Relaxed surfaces of Zn2Sn2Sb3P (C2)

Miller indices refer to the conventional cell with roughly a = 13.8 Å, b = 6.2 Å, c = 6.2 Å, beta = 116.2°. A slab's termination, or an adsorbate's site, needn't be the most stable one. Unless it was free, the lattice is the bulk crystal's, which may come from another functional.

A (100) slab with N added as an adsorbate (NP4Sb12Sn8Zn8, net moment 1 μB), relaxed in RPBE with the first 22 atoms held:
33
Lattice="6.3015 0 0 0 12.5496 0 0 0 26.8756" pbc="T T F"
Sb 2.011 0.517 5.795
Sb 4.044 2.654 5.796
Sn 6.117 1.506 7.492
Zn 3.466 4.311 7.799
Sn 5.272 8.333 7.763
Zn 2.857 11.546 7.786
Sb 1.577 9.331 8.848
P 4.569 6.132 8.992
P 4.667 12.49 9.067
Sb 1.513 3.131 9.184
Zn 3.122 7.59 10.353
Zn 3.26 1.375 10.463
Sn 6.17 10.994 10.566
Sn 6.099 4.849 10.679
Sb 4.639 9.093 12.114
Sb 1.515 0.174 12.153
Sb 4.665 2.926 12.222
Sb 1.488 6.557 12.262
Sn 2.948 10.8 13.697
Sn 3.019 4.655 13.81
Zn 0.109 1.724 13.913
Zn 6.272 8.06 14.023
Sb 4.467 0.261 15.335
P 1.378 3.253 15.287
P 1.688 9.145 15.299
Sb 4.686 6.376 15.488
Zn 0.355 10.625 16.295
Zn 5.863 4.223 16.498
N 5.492 11.921 16.948
Sn 2.57 1.74 17.011
Sn 2.9 7.828 17.287
Sb 0.125 0.51 18.433
Sb 4.784 2.904 18.553
